Relaxed point defects in AgPtPS2 (Cmc21)

Each is one defect in a periodic cell, named by the atoms that it adds and removes. Nearby atoms may have rearranged, and its site needn't be the most stable one. Unless it was free, the lattice is the bulk crystal's, which may come from another functional.

Ag in place of one P atom (Ag13P11Pt12S24, charge +2), loosely relaxed in r2SCAN:
60
Lattice="11.0607 0 0 0 0 -11.5105 5.5303 8.6604 -5.7553" pbc="T T T"
Ag 9.196 7.955 -14.67
Ag 12.892 8.144 -14.713
Ag 5.482 8.109 -14.294
S 11.096 6.414 -13.772
S 7.349 6.303 -13.655
S 14.693 6.361 -13.594
P 9.215 4.073 -12.052
P 5.504 4.009 -11.995
P 12.853 4.149 -11.987
Pt 11.023 5.567 -11.619
Ag 7.512 0.722 -11.517
Pt 3.674 5.428 -11.372
Pt 7.34 5.386 -11.441
Ag 11.174 0.61 -11.322
Ag 3.436 0.785 -11.251
S 9.16 7.051 -11.065
S 5.543 6.931 -10.904
S 12.871 6.942 -10.811
S 5.556 2.329 -10.74
S 9.303 2.456 -10.722
S 1.703 2.587 -10.628
P 7.282 4.546 -9.162
Ag 9.763 5.784 -9.151
P 3.756 4.647 -9.085
Ag 5.686 8.293 -8.882
Pt 5.495 3.17 -8.498
Pt 9.099 3.213 -8.45
Pt 12.985 3.344 -8.337
Ag 12.93 7.798 -8.32
Ag 8.642 8.207 -8.25
S 3.59 1.632 -8.045
S 11.041 1.865 -7.996
S 11.705 5.417 -8.018
S 7.347 1.613 -7.906
S 7.226 6.235 -7.868
S 14.968 6.3 -7.814
P 5.557 3.95 -6.21
P 9.235 3.934 -6.216
P 13.039 3.919 -6.084
Ag 11.009 0.608 -5.859
Ag 3.614 0.751 -5.691
Pt 11.152 5.244 -5.664
Ag 7.398 0.614 -5.583
Pt 7.411 5.34 -5.65
Pt 3.762 5.364 -5.593
S 9.301 6.904 -5.465
S 12.948 6.901 -5.273
S 5.603 6.887 -5.056
S 1.837 2.278 -4.858
S 5.536 2.299 -4.945
S 9.261 2.289 -4.946
P 7.369 4.616 -3.382
P 11.041 4.645 -3.392
P 3.682 4.665 -3.319
Pt 5.52 3.256 -2.735
Pt 9.194 3.253 -2.743
Pt 12.887 3.296 -2.679
S 7.36 1.659 -2.299
S 3.65 1.822 -2.088
S 11.051 1.769 -2.079

Ag in place of one P atom (Ag13P11Pt12S24, charge -2), loosely relaxed in r2SCAN:
60
Lattice="11.0607 0 0 0 0 -11.5105 5.5303 8.6604 -5.7553" pbc="T T T"
Ag 12.784 8.141 -14.612
Ag 9.142 7.943 -14.309
Ag 5.398 8.084 -14.336
S 11.149 6.371 -13.776
S 7.289 6.291 -13.604
S 14.681 6.292 -13.619
P 5.543 3.969 -12.004
P 9.26 4.032 -12.013
P 12.894 4 -12.013
Pt 11.075 5.403 -11.573
Ag 7.514 0.636 -11.514
Ag 3.696 0.572 -11.401
Ag 11.093 0.603 -11.431
Pt 3.703 5.34 -11.408
Pt 7.381 5.351 -11.407
S 9.243 6.847 -10.891
S 12.916 6.838 -10.854
S 5.543 6.89 -10.88
S 5.586 2.293 -10.752
S 1.868 2.347 -10.727
S 9.286 2.387 -10.713
P 3.7 4.553 -9.132
P 7.381 4.595 -9.125
Ag 11.141 5.1 -8.93
Ag 5.49 8.113 -8.694
Ag 8.945 8.072 -8.67
Ag 13.035 7.992 -8.556
Pt 5.552 3.186 -8.513
Pt 9.174 3.246 -8.473
Pt 12.971 3.183 -8.479
S 11.052 1.798 -8.006
S 3.798 1.584 -7.937
S 7.325 1.601 -7.872
S 7.274 6.28 -7.864
S 14.803 6.252 -7.878
S 10.939 7.041 -7.537
P 5.539 3.952 -6.259
P 9.233 4.049 -6.287
P 12.901 4.027 -6.311
Ag 11.093 0.581 -5.79
Pt 3.715 5.347 -5.656
Pt 11.066 5.459 -5.667
Ag 3.59 0.57 -5.645
Ag 7.449 0.573 -5.552
Pt 7.358 5.354 -5.648
S 12.989 6.889 -5.162
S 5.539 6.902 -5.084
S 5.527 2.302 -4.976
S 1.837 2.377 -5.01
S 9.283 2.396 -5.004
S 9.145 6.856 -5.037
P 3.681 4.622 -3.376
P 7.36 4.626 -3.378
P 11.087 4.651 -3.433
Pt 5.522 3.241 -2.764
Pt 9.219 3.296 -2.765
Pt 12.909 3.253 -2.766
S 7.408 1.738 -2.267
S 3.655 1.72 -2.203
S 11.042 1.752 -2.198

Ag in place of one P atom (Ag13P11Pt12S24, charge -4), loosely relaxed in r2SCAN:
60
Lattice="11.0607 0 0 0 0 -11.5105 5.5303 8.6604 -5.7553" pbc="T T T"
Ag 9.169 8.048 -14.562
Ag 12.884 8.116 -14.538
Ag 5.434 8.077 -14.293
S 11.053 6.41 -13.837
S 7.329 6.308 -13.614
S 14.672 6.303 -13.609
P 5.512 3.966 -11.993
P 12.832 4.036 -12.006
P 9.25 4.056 -12.01
Pt 11.041 5.434 -11.552
Ag 7.643 0.574 -11.511
Ag 3.661 0.636 -11.442
Ag 11.046 0.649 -11.387
Pt 3.671 5.339 -11.396
Pt 7.352 5.351 -11.403
S 5.514 6.903 -10.898
S 12.903 6.848 -10.837
S 9.201 6.852 -10.838
S 5.573 2.282 -10.748
S 1.837 2.382 -10.717
S 9.228 2.403 -10.721
P 3.649 4.557 -9.118
P 7.321 4.563 -9.125
Ag 10.984 5.103 -8.883
Ag 5.453 8.198 -8.792
Ag 8.904 8.027 -8.557
Ag 13.123 8.042 -8.572
Pt 5.486 3.168 -8.504
Pt 9.071 3.2 -8.47
Pt 12.938 3.219 -8.46
S 11.009 1.828 -8.026
S 3.764 1.539 -7.872
S 7.198 6.26 -7.878
S 14.821 6.263 -7.873
S 7.224 1.569 -7.807
S 11.013 7.125 -7.548
P 5.505 3.937 -6.254
P 9.208 4.063 -6.333
P 12.866 4.064 -6.322
Ag 11.081 0.61 -5.819
Pt 3.706 5.356 -5.66
Pt 7.315 5.351 -5.655
Pt 11.037 5.488 -5.681
Ag 3.634 0.561 -5.583
Ag 7.556 0.579 -5.499
S 9.091 6.876 -5.172
S 5.522 6.937 -5.083
S 13.015 6.891 -5.123
S 5.534 2.297 -4.955
S 1.826 2.411 -5.019
S 9.285 2.427 -5.006
P 3.649 4.64 -3.382
P 7.338 4.644 -3.38
P 11.034 4.71 -3.44
Pt 5.488 3.263 -2.761
Pt 9.183 3.31 -2.766
Pt 12.865 3.296 -2.774
S 3.609 1.743 -2.236
S 7.373 1.761 -2.232
S 11.019 1.784 -2.184

Ag in place of one P atom (Ag13P11Pt12S24, charge +1, atomic moments summing to 0.8 μB), loosely relaxed in r2SCAN:
60
Lattice="11.0607 0 0 0 0 -11.5105 5.5303 8.6604 -5.7553" pbc="T T T"
Ag 9.2 7.971 -14.672
Ag 12.816 8.128 -14.725
Ag 5.486 8.109 -14.283
S 11.09 6.404 -13.761
S 7.355 6.309 -13.654
S 14.681 6.365 -13.594
P 5.504 4.014 -11.992
P 9.208 4.063 -12.038
P 12.85 4.142 -11.985
Pt 11.018 5.548 -11.61
Ag 7.476 0.702 -11.526
Pt 3.67 5.423 -11.373
Pt 7.335 5.387 -11.436
Ag 11.164 0.618 -11.304
Ag 3.442 0.781 -11.271
S 9.157 7.042 -11.047
S 5.536 6.932 -10.904
S 12.863 6.92 -10.802
S 5.546 2.332 -10.739
S 9.271 2.434 -10.725
S 1.703 2.585 -10.628
P 7.298 4.536 -9.156
P 3.756 4.656 -9.079
Ag 9.793 5.764 -9.137
Ag 5.681 8.286 -8.874
Pt 5.489 3.176 -8.497
Pt 9.091 3.19 -8.458
Pt 12.976 3.362 -8.335
Ag 12.98 7.841 -8.33
Ag 8.663 8.213 -8.336
S 3.579 1.641 -8.042
S 11.046 1.87 -8.002
S 11.748 5.46 -7.994
S 7.261 1.558 -7.887
S 7.261 6.238 -7.871
S 15.001 6.309 -7.813
P 9.236 3.934 -6.243
P 5.566 3.955 -6.214
P 13.037 3.927 -6.089
Ag 11.012 0.612 -5.859
Ag 3.637 0.742 -5.697
Pt 11.155 5.246 -5.665
Pt 7.424 5.348 -5.652
Ag 7.421 0.591 -5.574
Pt 3.768 5.367 -5.595
S 9.31 6.91 -5.454
S 12.949 6.892 -5.267
S 5.607 6.896 -5.057
S 9.257 2.302 -4.952
S 1.848 2.281 -4.863
S 5.545 2.311 -4.942
P 7.374 4.622 -3.382
P 11.031 4.644 -3.393
P 3.682 4.671 -3.318
Pt 9.194 3.249 -2.739
Pt 5.517 3.266 -2.734
Pt 12.884 3.301 -2.683
S 7.352 1.674 -2.296
S 3.648 1.822 -2.091
S 11.055 1.766 -2.08

Ag in place of one P atom (Ag13P11Pt12S24, charge -1, atomic moments summing to 0.8 μB), loosely relaxed in r2SCAN:
60
Lattice="11.0607 0 0 0 0 -11.5105 5.5303 8.6604 -5.7553" pbc="T T T"
Ag 12.815 8.138 -14.592
Ag 9.147 7.963 -14.309
Ag 5.406 8.07 -14.33
S 11.133 6.364 -13.756
S 7.295 6.292 -13.606
S 14.685 6.291 -13.618
P 5.542 3.972 -12.005
P 9.241 4.028 -12.028
P 12.901 4 -12.023
Pt 11.067 5.411 -11.597
Ag 7.498 0.64 -11.505
Ag 3.7 0.588 -11.417
Ag 11.099 0.596 -11.423
Pt 3.7 5.343 -11.409
Pt 7.379 5.357 -11.408
S 12.903 6.839 -10.864
S 5.538 6.883 -10.883
S 9.242 6.86 -10.91
S 5.58 2.297 -10.749
S 1.853 2.356 -10.723
S 9.289 2.392 -10.72
P 3.697 4.57 -9.131
P 7.383 4.598 -9.123
Ag 11.119 5.089 -8.959
Ag 5.504 8.112 -8.708
Ag 8.977 8.059 -8.678
Ag 13.046 7.99 -8.561
Pt 5.547 3.191 -8.508
Pt 9.188 3.245 -8.479
Pt 12.96 3.193 -8.476
S 3.759 1.617 -7.951
S 11.056 1.786 -8.004
S 7.333 1.621 -7.878
S 7.28 6.282 -7.862
S 14.807 6.262 -7.873
S 10.96 6.995 -7.538
P 5.54 3.96 -6.254
P 9.237 4.044 -6.28
P 12.901 4.028 -6.29
Ag 11.085 0.575 -5.786
Ag 3.594 0.589 -5.652
Pt 3.711 5.353 -5.651
Pt 11.062 5.458 -5.652
Ag 7.459 0.578 -5.554
Pt 7.368 5.353 -5.644
S 5.545 6.892 -5.081
S 12.985 6.892 -5.143
S 5.533 2.305 -4.977
S 1.829 2.371 -5.005
S 9.285 2.387 -5.004
S 9.152 6.873 -5.038
P 3.685 4.619 -3.375
P 7.359 4.622 -3.374
P 11.073 4.628 -3.429
Pt 5.52 3.233 -2.76
Pt 9.212 3.273 -2.764
Pt 12.906 3.253 -2.767
S 7.4 1.728 -2.262
S 3.652 1.714 -2.209
S 11.048 1.74 -2.19

Ag in place of one P atom (Ag13P11Pt12S24, charge -3, atomic moments summing to 0.8 μB), loosely relaxed in r2SCAN:
60
Lattice="11.0607 0 0 0 0 -11.5105 5.5303 8.6604 -5.7553" pbc="T T T"
Ag 12.817 8.132 -14.572
Ag 9.18 8.035 -14.496
Ag 5.416 8.069 -14.295
S 11.079 6.397 -13.812
S 7.322 6.314 -13.61
S 14.657 6.302 -13.61
P 5.515 3.976 -11.995
P 12.847 4.025 -12.005
P 9.238 4.051 -12.008
Pt 11.04 5.426 -11.568
Ag 7.566 0.603 -11.52
Ag 3.672 0.626 -11.426
Ag 11.053 0.631 -11.388
Pt 3.671 5.345 -11.4
Pt 7.354 5.362 -11.406
S 5.513 6.901 -10.895
S 9.209 6.86 -10.857
S 12.896 6.85 -10.849
S 5.573 2.295 -10.748
S 1.841 2.369 -10.717
S 9.239 2.399 -10.715
P 3.662 4.562 -9.121
P 7.338 4.591 -9.125
Ag 11.066 5.105 -8.922
Ag 5.464 8.19 -8.784
Ag 8.906 8.045 -8.586
Ag 13.086 8.021 -8.567
Pt 5.509 3.187 -8.506
Pt 9.118 3.24 -8.472
Pt 12.942 3.206 -8.464
S 11.018 1.816 -8.021
S 3.776 1.572 -7.886
S 7.207 6.28 -7.869
S 14.809 6.263 -7.873
S 7.266 1.595 -7.841
S 10.975 7.082 -7.549
P 5.511 3.951 -6.252
P 12.87 4.047 -6.314
P 9.208 4.063 -6.305
Ag 11.069 0.601 -5.815
Pt 3.693 5.353 -5.658
Pt 7.324 5.359 -5.652
Pt 11.043 5.481 -5.679
Ag 3.603 0.576 -5.592
Ag 7.518 0.58 -5.529
S 5.515 6.921 -5.078
S 9.106 6.876 -5.129
S 12.987 6.891 -5.142
S 5.526 2.307 -4.961
S 1.813 2.4 -5.009
S 9.275 2.42 -5.001
P 3.651 4.636 -3.376
P 7.338 4.647 -3.376
P 11.047 4.687 -3.435
Pt 5.494 3.26 -2.759
Pt 9.187 3.309 -2.762
Pt 12.873 3.28 -2.765
S 3.622 1.739 -2.223
S 7.377 1.755 -2.25
S 11.016 1.775 -2.175

Ag in place of one S atom (Ag13P12Pt12S23, charge +1), loosely relaxed in r2SCAN:
60
Lattice="11.0607 0 0 0 0 -11.5105 5.5303 8.6604 -5.7553" pbc="T T T"
Ag 9.394 8.201 -14.568
Ag 12.677 8.15 -14.462
Ag 5.547 7.438 -14.272
S 7.604 6.297 -13.627
S 11.011 6.3 -13.624
S 14.52 6.323 -13.622
P 5.525 4.045 -12.026
P 9.222 3.997 -12.013
P 12.897 4.018 -12.018
Ag 3.789 0.61 -11.546
Ag 7.311 0.599 -11.521
Pt 3.676 5.418 -11.429
Pt 7.372 5.408 -11.421
Pt 11.058 5.372 -11.41
Ag 11.146 0.711 -11.192
S 5.534 6.968 -11.032
S 12.891 6.911 -10.856
S 9.24 6.904 -10.838
S 1.955 2.379 -10.715
S 5.549 2.394 -10.75
S 9.181 2.352 -10.712
P 7.319 4.704 -9.155
P 11.048 4.632 -9.124
P 3.716 4.725 -9.144
Ag 5.634 8.16 -8.859
Ag 12.848 8.029 -8.567
Pt 5.513 3.294 -8.512
Pt 9.171 3.332 -8.525
Pt 12.92 3.331 -8.519
Ag 9.153 8.033 -8.545
Ag 11.042 1.428 -8.316
S 7.351 1.769 -7.951
S 3.666 1.768 -7.941
S 11.025 6.317 -7.862
S 7.271 6.357 -7.885
S 14.788 6.379 -7.88
P 5.529 4.037 -6.257
P 9.224 4.022 -6.279
P 12.896 4.035 -6.282
Ag 3.788 0.581 -5.706
Ag 7.37 0.603 -5.693
Ag 11.171 0.689 -5.672
Pt 3.684 5.413 -5.674
Pt 7.377 5.404 -5.667
Pt 11.059 5.389 -5.656
S 9.232 6.909 -5.159
S 5.537 6.962 -5.169
S 12.901 6.911 -5.124
S 9.248 2.342 -5.027
S 1.891 2.364 -5.016
S 5.553 2.386 -4.994
P 3.633 4.649 -3.398
P 7.404 4.634 -3.396
P 11.042 4.63 -3.386
Pt 9.218 3.232 -2.773
Pt 5.514 3.307 -2.767
Pt 12.873 3.253 -2.768
S 7.337 1.747 -2.252
S 3.683 1.76 -2.261
S 11.051 1.699 -2.131

Ag in place of one S atom (Ag13P12Pt12S23, charge -1), relaxed in r2SCAN:
60
Lattice="11.0607 0 0 0 0 -11.5105 5.5303 8.6604 -5.7553" pbc="T T T"
Ag 9.253 8.036 -14.536
Ag 12.773 8.013 -14.43
Ag 5.506 8.064 -14.361
S 7.374 6.321 -13.618
S 11.012 6.301 -13.6
S 14.72 6.316 -13.619
P 5.541 4.025 -12.007
P 9.238 3.983 -11.978
P 12.906 3.988 -11.982
Ag 7.382 0.604 -11.357
Ag 11.104 0.588 -11.426
Ag 3.771 0.67 -11.364
Pt 11.076 5.336 -11.392
Pt 3.695 5.379 -11.399
Pt 7.398 5.378 -11.397
S 5.553 6.905 -10.865
S 12.914 6.887 -10.895
S 9.258 6.873 -10.82
S 1.868 2.334 -10.718
S 9.253 2.331 -10.71
S 5.578 2.384 -10.722
P 3.667 4.621 -9.123
P 7.382 4.626 -9.124
P 11.066 4.721 -9.079
Ag 13.168 8.261 -8.93
Ag 8.886 8.196 -8.785
Ag 5.437 8.022 -8.585
Pt 12.899 3.244 -8.5
Pt 5.526 3.265 -8.495
Pt 9.218 3.256 -8.498
S 3.697 1.691 -7.976
S 7.346 1.702 -8.01
S 11.047 1.75 -7.939
S 7.349 6.302 -7.851
S 14.642 6.301 -7.846
Ag 11.07 6.803 -7.79
P 5.545 3.995 -6.228
P 9.266 4.013 -6.242
P 12.886 4.003 -6.249
Ag 3.675 0.558 -5.763
Ag 7.398 0.623 -5.794
Ag 11.107 0.636 -5.631
Pt 11.083 5.302 -5.582
Pt 3.694 5.356 -5.642
Pt 7.403 5.366 -5.646
S 9.289 6.913 -5.293
S 12.896 6.873 -5.178
S 5.554 6.894 -5.094
S 1.913 2.338 -4.966
S 5.551 2.331 -4.971
S 9.211 2.338 -4.962
P 3.676 4.627 -3.36
P 7.382 4.631 -3.361
P 11.048 4.602 -3.323
Pt 5.523 3.248 -2.751
Pt 9.198 3.243 -2.689
Pt 12.896 3.246 -2.693
S 3.705 1.709 -2.157
S 11.045 1.717 -2.185
S 7.32 1.683 -2.125

Pt in place of one Ag atom (Ag11P12Pt13S24, charge +1), loosely relaxed in r2SCAN:
60
Lattice="11.0607 0 0 0 0 -11.5105 5.5303 8.6604 -5.7553" pbc="T T T"
Ag 5.525 8.253 -14.731
Ag 9.147 8.026 -14.31
Ag 12.901 8.03 -14.305
S 11.04 6.312 -13.604
S 14.763 6.312 -13.624
S 7.265 6.35 -13.644
P 5.55 4.002 -12.003
P 12.924 4.001 -11.963
P 9.247 4.058 -12.037
Ag 7.534 0.512 -11.513
Pt 10.565 0.629 -11.463
Pt 3.709 5.374 -11.406
Pt 7.392 5.387 -11.416
Pt 11.094 5.392 -11.393
Ag 3.766 0.647 -11.344
S 5.565 6.901 -10.889
S 9.241 6.907 -10.885
S 12.938 6.896 -10.85
S 9.25 2.347 -10.766
S 5.64 2.347 -10.733
S 1.853 2.351 -10.71
P 3.684 4.63 -9.129
P 7.391 4.646 -9.132
P 11.077 4.647 -9.113
Ag 9.227 8.126 -8.706
Ag 5.465 8.006 -8.643
Ag 12.783 8.077 -8.615
Pt 5.542 3.271 -8.51
Pt 9.243 3.257 -8.501
Pt 12.909 3.26 -8.494
S 3.695 1.739 -7.983
S 7.378 1.737 -7.985
S 11.062 1.723 -7.875
S 7.398 6.333 -7.884
S 14.66 6.306 -7.873
S 11.004 6.314 -7.84
P 5.543 4.031 -6.255
P 9.223 4.007 -6.235
P 12.912 3.998 -6.221
Ag 3.734 0.612 -5.729
Ag 7.366 0.587 -5.729
Pt 3.693 5.404 -5.655
Pt 7.389 5.419 -5.664
Ag 11.141 0.643 -5.567
Pt 11.066 5.366 -5.629
S 5.508 7.072 -5.318
S 9.247 6.915 -5.096
S 12.904 6.867 -5.071
S 9.207 2.348 -4.97
S 5.555 2.371 -4.99
S 1.899 2.344 -4.926
P 3.682 4.648 -3.368
P 7.356 4.669 -3.39
P 11.067 4.626 -3.348
Pt 5.515 3.27 -2.756
Pt 12.899 3.246 -2.693
Pt 9.198 3.269 -2.738
S 7.34 1.756 -2.208
S 10.931 1.622 -2.065
S 3.685 1.738 -2.14

Pt in place of one Ag atom (Ag11P12Pt13S24, charge +2, atomic moments summing to 0.8 μB), loosely relaxed in r2SCAN:
60
Lattice="11.0607 0 0 0 0 -11.5105 5.5303 8.6604 -5.7553" pbc="T T T"
Ag 5.598 8.247 -14.736
Ag 9.154 8.025 -14.32
Ag 12.889 8.012 -14.301
S 7.29 6.334 -13.636
S 11.036 6.307 -13.599
S 14.771 6.318 -13.621
P 5.541 3.996 -12.005
P 9.234 4.039 -12.018
P 12.905 4.007 -11.997
Ag 7.408 0.581 -11.453
Ag 3.725 0.616 -11.406
Pt 10.92 0.806 -11.386
Pt 3.701 5.361 -11.402
Pt 7.379 5.376 -11.406
Pt 11.079 5.38 -11.387
S 5.541 6.89 -10.906
S 9.235 6.893 -10.885
S 12.924 6.883 -10.852
S 1.821 2.302 -10.733
S 5.576 2.344 -10.727
S 9.26 2.325 -10.746
P 3.675 4.63 -9.122
P 7.379 4.634 -9.126
P 11.058 4.641 -9.107
Ag 5.478 8.016 -8.67
Ag 9.193 8.099 -8.69
Ag 12.785 8.076 -8.628
Pt 9.227 3.247 -8.492
Pt 12.892 3.248 -8.491
Pt 5.53 3.262 -8.504
S 3.681 1.732 -7.977
S 7.366 1.727 -7.988
S 11.055 1.706 -7.87
S 7.389 6.323 -7.884
S 14.666 6.319 -7.877
S 11.008 6.314 -7.842
P 5.54 4.035 -6.253
P 9.225 4.004 -6.227
P 12.916 4.009 -6.231
Ag 3.737 0.606 -5.712
Ag 7.334 0.579 -5.735
Pt 3.697 5.418 -5.661
Pt 7.388 5.42 -5.662
Ag 11.104 0.65 -5.567
Pt 11.073 5.375 -5.633
S 5.56 7.124 -5.328
S 9.248 6.904 -5.093
S 12.91 6.897 -5.084
S 9.189 2.343 -4.958
S 5.551 2.374 -4.988
S 1.903 2.351 -4.948
P 11.058 4.63 -3.354
P 3.686 4.656 -3.375
P 7.355 4.658 -3.389
Pt 5.52 3.262 -2.755
Pt 12.896 3.248 -2.717
Pt 9.201 3.262 -2.726
S 3.682 1.736 -2.172
S 7.345 1.743 -2.194
S 10.996 1.634 -2.08

Pt in place of one P atom (Ag12P11Pt13S24, charge +1), loosely relaxed in r2SCAN:
60
Lattice="11.0607 0 0 0 0 -11.5105 5.5303 8.6604 -5.7553" pbc="T T T"
Ag 9.217 8.013 -14.65
Ag 12.87 8.096 -14.681
Ag 5.508 8.114 -14.307
S 11.092 6.388 -13.769
S 7.373 6.332 -13.634
S 14.688 6.384 -13.587
P 5.486 4.031 -11.99
P 9.203 4.047 -12.047
P 12.825 4.143 -11.977
Pt 10.992 5.556 -11.597
Ag 7.395 0.669 -11.517
Pt 3.659 5.431 -11.366
Pt 7.335 5.381 -11.427
Ag 11.148 0.631 -11.332
Ag 3.491 0.772 -11.292
S 9.186 7.072 -11.029
S 5.54 6.929 -10.85
S 12.861 6.934 -10.793
S 5.534 2.355 -10.731
S 9.242 2.418 -10.737
S 1.708 2.561 -10.64
Pt 9.7 5.66 -9.26
P 7.271 4.545 -9.15
P 3.706 4.663 -9.076
Ag 5.655 8.137 -8.673
Pt 5.462 3.204 -8.491
Pt 9.045 3.204 -8.456
Ag 9.37 8.233 -8.407
Pt 12.936 3.352 -8.349
Ag 12.751 7.811 -8.309
S 11.556 5.412 -8.079
S 3.582 1.656 -8
S 11.027 1.87 -7.979
S 7.315 1.603 -7.933
S 7.487 6.247 -7.896
S 14.915 6.328 -7.815
P 9.215 3.92 -6.223
P 5.558 3.985 -6.221
P 13.011 3.924 -6.102
Ag 11.005 0.574 -5.84
Pt 11.124 5.236 -5.685
Pt 7.424 5.361 -5.66
Ag 7.451 0.58 -5.648
Ag 3.698 0.796 -5.618
Pt 3.747 5.369 -5.603
S 9.311 6.916 -5.414
S 12.914 6.876 -5.293
S 5.599 6.905 -5.087
S 1.83 2.283 -4.868
S 5.594 2.344 -4.942
S 9.249 2.284 -4.95
P 7.367 4.641 -3.376
P 11.024 4.643 -3.398
P 3.667 4.689 -3.318
Pt 9.184 3.246 -2.75
Pt 5.51 3.293 -2.724
Pt 12.867 3.302 -2.691
S 7.319 1.673 -2.286
S 11.047 1.752 -2.115
S 3.66 1.861 -2.08

Pt in place of one P atom (Ag12P11Pt13S24, charge -1), loosely relaxed in r2SCAN:
60
Lattice="11.0607 0 0 0 0 -11.5105 5.5303 8.6604 -5.7553" pbc="T T T"
Ag 9.354 8.117 -14.773
Ag 12.813 8.141 -14.606
Ag 5.538 7.995 -14.291
S 11.041 6.433 -13.841
S 7.42 6.334 -13.612
S 14.677 6.355 -13.583
P 12.851 4.175 -12.059
P 5.523 4.021 -11.976
P 9.239 4.068 -12.03
Pt 11.011 5.573 -11.657
Ag 11.112 0.571 -11.471
Ag 7.356 0.663 -11.506
Ag 3.319 0.846 -11.351
Pt 3.681 5.395 -11.367
Pt 7.379 5.372 -11.398
S 9.185 6.93 -10.876
S 9.223 2.368 -10.752
S 5.545 6.868 -10.802
S 12.89 6.936 -10.828
S 5.48 2.335 -10.726
S 12.536 2.638 -10.624
Pt 11.313 4.516 -9.357
P 3.724 4.571 -9.059
P 7.404 4.587 -9.124
Ag 9.31 8.075 -8.589
Pt 5.582 3.199 -8.48
Pt 9.23 3.164 -8.466
Ag 5.492 8.043 -8.524
Ag 12.63 8.02 -8.417
Pt 2.022 3.082 -8.279
S 10.936 6.195 -7.953
S 3.876 1.533 -7.892
S 7.409 1.668 -7.909
S 11.104 1.681 -7.905
S 7.345 6.27 -7.88
S 14.721 6.278 -7.849
P 9.248 3.977 -6.263
P 5.562 3.985 -6.225
P 12.963 3.962 -6.191
Pt 11.086 5.344 -5.704
Pt 7.4 5.366 -5.668
Ag 3.717 0.617 -5.579
Ag 7.449 0.624 -5.579
Ag 11.105 0.558 -5.644
Pt 3.719 5.378 -5.634
S 9.221 6.937 -5.36
S 12.93 6.905 -5.233
S 5.573 6.895 -5.083
S 9.281 2.348 -4.966
S 1.883 2.332 -4.912
S 5.557 2.35 -4.935
P 7.371 4.666 -3.37
P 11.066 4.675 -3.442
P 3.678 4.673 -3.34
Pt 9.211 3.3 -2.761
Pt 5.515 3.295 -2.718
Pt 12.9 3.285 -2.734
S 7.365 1.762 -2.252
S 11.047 1.764 -2.202
S 3.657 1.747 -2.135

Pt in place of one P atom (Ag12P11Pt13S24, charge -3), loosely relaxed in r2SCAN:
60
Lattice="11.0607 0 0 0 0 -11.5105 5.5303 8.6604 -5.7553" pbc="T T T"
Ag 12.796 8.139 -14.607
Ag 5.353 8.056 -14.299
Ag 9.187 7.887 -14.213
S 11.159 6.337 -13.708
S 7.275 6.29 -13.612
S 14.665 6.281 -13.622
P 5.561 3.969 -12.007
P 9.279 4.043 -11.989
P 12.889 3.999 -11.986
Ag 7.588 0.606 -11.552
Ag 11.013 0.59 -11.485
Pt 3.713 5.33 -11.406
Pt 7.388 5.361 -11.407
Pt 11.103 5.401 -11.43
Ag 3.752 0.595 -11.317
S 5.544 6.897 -10.873
S 9.222 6.889 -10.917
S 1.846 2.318 -10.758
S 5.634 2.298 -10.758
S 12.965 6.863 -10.831
S 9.276 2.39 -10.716
P 3.701 4.551 -9.14
P 7.402 4.612 -9.117
Ag 8.877 8.192 -8.806
Pt 11.175 5.067 -8.737
Ag 5.541 8.1 -8.669
Pt 5.566 3.207 -8.523
Pt 9.187 3.234 -8.459
Pt 12.961 3.157 -8.513
Ag 12.936 7.946 -8.498
S 3.783 1.607 -8.034
S 11.057 1.772 -8.025
S 7.362 1.631 -7.899
S 7.301 6.29 -7.857
S 14.791 6.25 -7.884
S 10.775 6.983 -7.648
P 5.536 3.953 -6.264
P 9.231 4.048 -6.279
P 12.896 4.013 -6.332
Ag 3.606 0.596 -5.762
Ag 11.12 0.585 -5.797
Pt 3.714 5.347 -5.669
Pt 11.058 5.438 -5.685
Ag 7.458 0.578 -5.59
Pt 7.342 5.359 -5.641
S 12.979 6.897 -5.193
S 5.529 6.919 -5.077
S 5.521 2.296 -4.985
S 1.858 2.371 -5.006
S 9.283 2.39 -5.003
S 9.154 6.88 -5.02
P 3.678 4.62 -3.384
P 7.356 4.627 -3.383
P 11.09 4.674 -3.422
Pt 5.519 3.234 -2.765
Pt 9.225 3.309 -2.769
Pt 12.903 3.262 -2.755
S 7.409 1.727 -2.291
S 11.036 1.761 -2.219
S 3.649 1.732 -2.148

Pt in place of one P atom (Ag12P11Pt13S24, charge -2, atomic moments summing to 0.8 μB), loosely relaxed in r2SCAN:
60
Lattice="11.0607 0 0 0 0 -11.5105 5.5303 8.6604 -5.7553" pbc="T T T"
Ag 9.334 8.104 -14.795
Ag 12.845 8.126 -14.618
Ag 5.545 8.005 -14.286
S 11.029 6.434 -13.855
S 7.422 6.33 -13.61
S 14.682 6.361 -13.582
P 12.851 4.19 -12.066
P 5.527 4.014 -11.97
P 9.241 4.065 -12.029
Pt 11.014 5.573 -11.662
Ag 11.127 0.599 -11.457
Ag 7.391 0.656 -11.514
Pt 3.687 5.397 -11.366
Pt 7.378 5.37 -11.387
Ag 3.285 0.856 -11.344
S 9.187 6.924 -10.867
S 9.213 2.369 -10.757
S 5.547 6.874 -10.796
S 12.897 6.939 -10.825
S 5.481 2.32 -10.726
S 12.514 2.678 -10.618
Pt 11.364 4.51 -9.371
P 3.731 4.564 -9.058
P 7.406 4.564 -9.117
Ag 9.307 8.067 -8.575
Pt 5.581 3.189 -8.48
Pt 9.201 3.158 -8.466
Ag 5.494 8.051 -8.521
Ag 12.63 8.012 -8.415
Pt 2.051 3.077 -8.264
S 10.949 6.195 -7.959
S 3.882 1.505 -7.889
S 7.353 1.612 -7.874
S 11.102 1.7 -7.915
S 7.333 6.257 -7.879
S 14.727 6.276 -7.851
P 9.251 3.981 -6.287
P 5.567 3.978 -6.225
P 12.964 3.972 -6.197
Ag 11.084 0.56 -5.664
Pt 7.398 5.364 -5.662
Pt 11.093 5.35 -5.707
Ag 3.699 0.615 -5.567
Pt 3.728 5.379 -5.636
Ag 7.457 0.627 -5.546
S 9.219 6.941 -5.386
S 12.95 6.91 -5.236
S 5.574 6.918 -5.086
S 9.279 2.36 -4.972
S 1.878 2.343 -4.914
S 5.547 2.347 -4.929
P 7.373 4.664 -3.369
P 11.052 4.682 -3.446
P 3.682 4.679 -3.343
Pt 9.203 3.29 -2.761
Pt 5.51 3.296 -2.717
Pt 12.898 3.304 -2.739
S 7.356 1.758 -2.256
S 11.054 1.769 -2.206
S 3.645 1.747 -2.13
